Computed properties of TaMo10 (C2/m)

The starting structure is a guess, made by putting other elements into another crystal's structure, and relaxing or resizing it with learned potentials.

We optimised the atoms and lattice with plane-wave r2SCAN in our DFT code, keeping the symmetry. We then ran the hybrid HSE06 (our DFT code) on the result. For comparison we relaxed it with PBEsol (our DFT code) and the machine-learned potential PET-MAD-S 1.6.

Computing times, on virtual CPUs of a shared AMD EPYC server
Method | k-points | One run
r2SCAN (our DFT code) | 7×7×5 | 79 s on 1 CPU
r2SCAN (VASP) | 7×7×5 | not given
PBEsol (our DFT code) | 7×7×5 | 49 s on 1 CPU
r2SCAN+SOC (our DFT code) | 7×7×5 | 66 s on 4 CPUs
HSE06 (our DFT code) | 7×7×5 | 53 s on 8 CPUs
PET-MAD-S 1.6 | n/a | under 1 s on 1 CPU
PBEsol+DMFT (w2dynamics) | 8×6×8 | not given
One run is the wall time to compute the 11-atom cell from scratch, at fixed geometry with those k-points, plus any analysis of its bands, orbitals and charges, which differs between methods. DMFT's k-points and times are for primitive cells, which can have fewer atoms, and one run covers its bands and all the iterations of its loop.

HSE06 tends to make a metal's bands too wide and its moments too large, so a GGA is often nearer to measurement. The density of states is a broadened average over interpolated bands, and can be 20% or more from the value at the Fermi level itself.

The crystal is monoclinic, C2/m (No. 12), with a = 13.044 Å, b = 4.470 Å, c = 6.891 Å, β = 120.0°. Its sites are Mo 4i (0.0911, 0, 0.456), 4i (0.8171, 0, 0.092), 4i (0.2720, 0, 0.363), 4i (0.6384, 0, 0.184), 4i (0.4550, 0, 0.273); Ta 2a (0, 0, 0).

Property | Method and value
Formation energy (eV/atom) | r2SCAN gives −0.049, PBEsol gives −0.048, PET-MAD-S 1.6 gives −0.045
Volume per atom (Å³) | r2SCAN gives 15.82, PBEsol gives 15.51, PET-MAD-S 1.6 gives 15.95
Bulk modulus (GPa) | PBEsol gives 276, PET-MAD-S 1.6 gives 174
Density of states within 0.4 eV of E_F (states/eV per atom) | r2SCAN gives 0.55, HSE06 gives 0.43, PBEsol gives 0.59
Shear modulus (GPa) | PBEsol gives 126, PET-MAD-S 1.6 gives 97
Debye temperature from elasticity (K) | PBEsol gives 449, PET-MAD-S 1.6 gives 395
Highest phonon at Γ (cm⁻¹) | PBEsol gives 256, PET-MAD-S 1.6 gives 219

It has no band gap in r2SCAN, and the states at the Fermi level are mainly Mo d. It has none in HSE06 either. Dynamical mean-field theory (PBEsol+DMFT in w2dynamics; U = 3.2 eV and J = 0.53 eV on Mo d) describes the paramagnet at 600 K. Such results depend on U and J. The paramagnet is a Fermi liquid. It has a mass enhancement of 1.1 and no large unscreened d moment.

At 0 K, PBEsol finds no imaginary vibration at the zone centre.